Relaxed point defects in Ga2SnBeP4 (I-4)

Each is one defect in a periodic cell, named by the atoms that it adds and removes. Nearby atoms may have rearranged, and its site needn't be the most stable one. Unless it was free, the lattice is the bulk crystal's, which may come from another functional.

One interstitial H atom (Be4Ga8HP16Sn4, net moment 1 μB), relaxed in r2SCAN with the lattice free:
33
Lattice="5.4645 5.4572 0.0013 5.4562 -5.4489 0.0061 -0.0198 -16.3543 -10.8916" pbc="T T T"
Sn 8.144 -13.66 -10.856
Ga 5.405 -16.386 -10.833
Sn 2.675 -13.666 -10.839
P 4.034 -17.628 -9.362
P 1.284 -15.189 -9.4
P 6.804 -15.168 -9.365
P 4.053 -12.14 -9.393
Ga 5.47 -13.623 -8.161
Be 8.103 -10.98 -8.164
Be 2.691 -10.943 -8.119
Ga 5.416 -8.215 -8.117
H 2.912 -13.925 -7.894
P 9.178 -9.371 -7.079
P 6.935 -12.295 -6.864
P 3.909 -9.584 -6.885
P 6.881 -6.8 -6.863
Sn 5.411 -10.935 -5.407
Ga 2.696 -8.225 -5.38
Sn 5.374 -5.447 -5.377
Ga 8.099 -8.158 -5.334
P 6.758 -9.452 -3.899
P 4.06 -6.999 -3.894
P 9.536 -6.971 -3.9
P 6.786 -3.982 -3.895
Be 5.422 -8.222 -2.658
Ga 2.679 -5.502 -2.674
Ga 8.157 -5.483 -2.66
Be 5.434 -2.751 -2.674
P 4.179 -4.102 -1.477
P 1.193 -1.41 -1.446
P 6.648 -1.404 -1.422
P 4.199 1.339 -1.426
Ga 10.857 -0.011 0
